Relaxed structures from a DFT study of CH3F adsorbed on bare Si(100), with buckled dimers (p(2×2))

They can include metastable forms and reference structures, such as a clean host or a free molecule. Learned potentials proposed many of the starting structures, and made any amorphous part.

A slab (CFH19Si56), relaxed in r2SCAN+rVV10 with the first 32 atoms held:
77
Lattice="10.8715 0 0 0 10.8715 0 0 0 26" pbc="T T F"
H 0.814 0.797 5.007
H 6.227 0.815 5
H 1.92 1.904 5.007
H 7.338 1.927 5
H 3.515 3.532 5.007
H 8.969 3.509 5
H 4.622 4.638 5.007
H 10.08 4.62 5
H 6.25 6.233 5.007
H 0.791 6.251 5
H 7.356 7.339 5.007
H 1.903 7.362 5
H 3.533 8.945 5
H 8.951 8.968 5.007
H 4.644 10.056 5
H 10.057 10.074 5.007
Si 0 0 5.929
Si 5.436 0 5.929
Si 2.718 2.718 5.929
Si 8.154 2.718 5.929
Si 0 5.436 5.929
Si 5.436 5.436 5.929
Si 2.718 8.154 5.929
Si 8.154 8.154 5.929
Si 4.077 1.359 7.287
Si 9.513 1.359 7.287
Si 1.359 4.077 7.287
Si 6.795 4.077 7.287
Si 4.077 6.795 7.287
Si 9.513 6.795 7.287
Si 1.359 9.513 7.287
Si 6.795 9.513 7.287
Si 8.143 0.012 8.643
Si 5.484 2.67 8.639
Si 10.827 2.764 8.644
Si 2.708 5.446 8.645
Si 8.166 5.427 8.645
Si 0.046 8.108 8.642
Si 5.39 8.199 8.643
Si 2.727 10.86 8.645
Si 1.34 1.382 9.903
Si 4.103 4.052 9.896
Si 6.773 6.815 9.903
Si 9.534 9.492 9.899
Si 6.816 1.338 10.099
Si 9.494 4.101 10.101
Si 1.379 6.775 10.1
Si 4.054 9.532 10.101
Si 10.866 0.003 11.226
Si 2.721 2.718 11.222
Si 5.438 5.434 11.221
Si 8.152 8.16 11.226
Si 5.428 0.006 11.504
Si 8.149 2.727 11.504
Si 0.006 5.437 11.512
Si 2.718 8.149 11.511
Si 1.391 3.929 12.743
Si 4.227 6.763 12.74
Si 9.662 1.375 12.757
Si 4.086 1.523 12.763
Si 6.633 4.069 12.763
Si 9.506 6.947 12.757
Si 6.78 9.365 12.757
Si 1.208 9.521 12.757
Si 2.025 0.714 13.482
Si 7.441 6.13 13.483
Si 8.827 10.199 13.49
Si 3.389 4.768 13.662
Si 0.455 2.285 14.201
Si 5.869 7.7 14.2
Si 10.4 8.627 14.201
Si 5.015 3.141 14.256
H 0.919 5.989 15.167
H 2.205 7.258 15.173
F 2.827 5.339 15.533
C 1.808 6.372 15.66
H 1.671 6.504 16.727

A slab (CFH19Si56), relaxed in r2SCAN+rVV10 with the first 32 atoms held:
77
Lattice="10.8715 0 0 0 10.8715 0 0 0 26" pbc="T T F"
H 0.814 0.797 5.007
H 6.227 0.815 5
H 1.92 1.904 5.007
H 7.338 1.927 5
H 3.515 3.532 5.007
H 8.969 3.509 5
H 4.622 4.638 5.007
H 10.08 4.62 5
H 6.25 6.233 5.007
H 0.791 6.251 5
H 7.356 7.339 5.007
H 1.903 7.362 5
H 3.533 8.945 5
H 8.951 8.968 5.007
H 4.644 10.056 5
H 10.057 10.074 5.007
Si 0 0 5.929
Si 5.436 0 5.929
Si 2.718 2.718 5.929
Si 8.154 2.718 5.929
Si 0 5.436 5.929
Si 5.436 5.436 5.929
Si 2.718 8.154 5.929
Si 8.154 8.154 5.929
Si 4.077 1.359 7.287
Si 9.513 1.359 7.287
Si 1.359 4.077 7.287
Si 6.795 4.077 7.287
Si 4.077 6.795 7.287
Si 9.513 6.795 7.287
Si 1.359 9.513 7.287
Si 6.795 9.513 7.287
Si 8.143 0.011 8.643
Si 5.484 2.67 8.639
Si 10.827 2.764 8.643
Si 2.708 5.446 8.645
Si 8.166 5.427 8.645
Si 0.046 8.108 8.642
Si 5.39 8.199 8.643
Si 2.727 10.86 8.645
Si 1.339 1.381 9.903
Si 4.102 4.052 9.896
Si 6.772 6.815 9.903
Si 9.534 9.492 9.899
Si 6.816 1.338 10.099
Si 9.494 4.101 10.101
Si 1.379 6.775 10.1
Si 4.053 9.531 10.101
Si 10.866 0.003 11.226
Si 2.721 2.717 11.221
Si 5.437 5.433 11.222
Si 8.151 8.159 11.226
Si 5.427 0.005 11.504
Si 8.149 2.727 11.504
Si 0.005 5.436 11.511
Si 2.718 8.149 11.512
Si 1.391 3.928 12.741
Si 4.226 6.763 12.742
Si 9.661 1.375 12.757
Si 4.085 1.522 12.763
Si 6.632 4.068 12.763
Si 9.505 6.946 12.757
Si 6.779 9.364 12.757
Si 1.208 9.52 12.757
Si 2.025 0.713 13.482
Si 7.441 6.129 13.482
Si 8.827 10.199 13.49
Si 3.388 4.766 13.662
Si 0.455 2.285 14.2
Si 5.869 7.699 14.2
Si 10.399 8.626 14.2
Si 5.014 3.139 14.256
H 0.905 5.964 15.17
H 2.181 7.244 15.17
F 2.82 5.332 15.533
C 1.792 6.356 15.66
H 1.658 6.49 16.727

A slab (CFH19Si56), relaxed in r2SCAN+rVV10 with the first 32 atoms held:
77
Lattice="10.8715 0 0 0 10.8715 0 0 0 26" pbc="T T F"
H 0.814 0.797 5.007
H 6.227 0.815 5
H 1.92 1.904 5.007
H 7.338 1.927 5
H 3.515 3.532 5.007
H 8.969 3.509 5
H 4.622 4.638 5.007
H 10.08 4.62 5
H 6.25 6.233 5.007
H 0.791 6.251 5
H 7.356 7.339 5.007
H 1.903 7.362 5
H 3.533 8.945 5
H 8.951 8.968 5.007
H 4.644 10.056 5
H 10.057 10.074 5.007
Si 0 0 5.929
Si 5.436 0 5.929
Si 2.718 2.718 5.929
Si 8.154 2.718 5.929
Si 0 5.436 5.929
Si 5.436 5.436 5.929
Si 2.718 8.154 5.929
Si 8.154 8.154 5.929
Si 4.077 1.359 7.287
Si 9.513 1.359 7.287
Si 1.359 4.077 7.287
Si 6.795 4.077 7.287
Si 4.077 6.795 7.287
Si 9.513 6.795 7.287
Si 1.359 9.513 7.287
Si 6.795 9.513 7.287
Si 8.144 0.01 8.644
Si 5.484 2.671 8.64
Si 10.826 2.764 8.644
Si 2.709 5.446 8.644
Si 8.164 5.426 8.645
Si 0.047 8.108 8.641
Si 5.39 8.199 8.644
Si 2.728 10.86 8.645
Si 1.337 1.379 9.902
Si 4.101 4.052 9.897
Si 6.771 6.813 9.904
Si 9.534 9.49 9.9
Si 6.817 1.339 10.099
Si 9.491 4.098 10.101
Si 1.381 6.775 10.098
Si 4.056 9.534 10.102
Si 10.868 -0.001 11.228
Si 2.716 2.717 11.218
Si 5.432 5.435 11.226
Si 8.153 8.154 11.225
Si 5.431 0.009 11.507
Si 8.149 2.722 11.51
Si 0.002 5.437 11.505
Si 2.717 8.153 11.509
Si 1.38 3.929 12.733
Si 4.224 6.777 12.745
Si 9.665 1.369 12.763
Si 4.079 1.523 12.762
Si 6.63 4.07 12.766
Si 9.513 6.944 12.757
Si 6.798 9.374 12.753
Si 1.208 9.513 12.76
Si 2.019 0.708 13.479
Si 7.452 6.127 13.478
Si 8.858 10.18 13.495
Si 3.365 4.785 13.635
Si 0.459 2.286 14.2
Si 4.992 3.157 14.247
Si 5.886 7.707 14.188
Si 10.424 8.6 14.214
F 2.628 5.374 15.491
H 4.057 6.572 16.324
C 3.487 5.692 16.61
H 4.122 4.824 16.766
H 2.81 5.875 17.438
